Relaxed crystal structures

FeCrO2(OH)2 (Cc), relaxed in r2SCAN+U:
{"group": "Cc", "cell": {"a": 5.998, "b": 8.777, "c": 5.766, "beta": 121.48}, "sites": [["Cr", "4a", 0, 0.1174, 0], ["Fe", "4a", 0.4978, 0.1083, 0.0001], ["O", "4a", 0.1775, 0.2461, 0.3506], ["O", "4a", 0.6763, 0.2471, 0.3573], ["O", "4a", 0.3213, 0.0043, 0.6512], ["O", "4a", 0.8314, 0.0034, 0.6572], ["H", "4a", 0.2356, 0.1556, 0.4771], ["H", "4a", 0.7427, 0.1556, 0.4813]]}

CrAsO4 (P21/c), relaxed in r2SCAN:
{"group": "P2_1/c", "cell": {"a": 5.854, "b": 4.435, "c": 5.277, "beta": 123.54}, "sites": [["Cr", "2a", 0, 0, 0], ["As", "2b", 0.5, 0, 0], ["O", "4e", 0.1726, 0.3235, 0.3062], ["O", "4e", 0.6437, 0.2893, 0.3151]]}

CrSbO4 (P21/c), relaxed in r2SCAN+U:
{"group": "P2_1/c", "cell": {"a": 6.122, "b": 4.616, "c": 5.562, "beta": 123.96}, "sites": [["Cr", "2a", 0, 0, 0], ["Sb", "2b", 0.5, 0, 0], ["O", "4e", 0.1579, 0.3066, 0.3091], ["O", "4e", 0.6532, 0.3025, 0.3082]]}
